Relaxed structures: ZnTe/MgSe on Zn0.03Cd0.97S(110)

Each layer is strained to the substrate's lattice, and an alloy is one quasirandom cell.

Bulk ZnTe, strained in its (110) plane (ZnTe), relaxed in r2SCAN+rVV10:
{"group": "Imm2", "cell": {"a": 4.135, "b": 4.443, "c": 5.848}, "sites": [["Te", "2b", 0, 0.5, 0.243], ["Zn", "2a", 0, 0, 0.007]]}

Bulk MgSe, strained in its (110) plane (MgSe), relaxed in r2SCAN+rVV10:
{"group": "Imm2", "cell": {"a": 4.135, "b": 4.249, "c": 5.848}, "sites": [["Mg", "2a", 0, 0, 0.0023], ["Se", "2b", 0, 0.5, 0.2477]]}

A superlattice of the two layers (8 Mg, 8 Se, 8 Te and 8 Zn atoms), relaxed in r2SCAN:
32
Lattice="4.1352 0 0 0 5.848 0 0 0 34.7661" pbc="T T T"
Zn 4.134 0.134 1.065
Te 2.067 4.426 1.113
Te 4.134 1.515 3.301
Zn 2.067 3.065 3.342
Zn 4.134 0.136 5.531
Te 2.067 4.439 5.562
Te 0 1.512 7.764
Zn 2.067 3.057 7.788
Zn 0 0.134 9.99
Te 2.068 4.436 10.012
Te 0.001 1.516 12.212
Zn 2.068 3.061 12.244
Zn 0.001 0.142 14.43
Te 2.069 4.44 14.473
Te 0.001 1.503 16.658
Zn 2.069 3.058 16.708
Se 2.068 4.287 18.842
Mg 0.001 5.751 18.912
Se 0 1.36 21.001
Mg 2.068 2.842 20.957
Se 2.068 4.279 23.079
Mg 0 5.769 23.109
Se 0 1.36 25.219
Mg 2.068 2.85 25.2
Se 2.068 4.284 27.316
Mg 0 5.774 27.335
Mg 2.067 2.845 29.426
Se 0 1.355 29.456
Se 2.067 4.284 31.534
Mg 0 5.766 31.578
Mg 2.067 2.827 33.625
Se 4.135 1.362 33.695
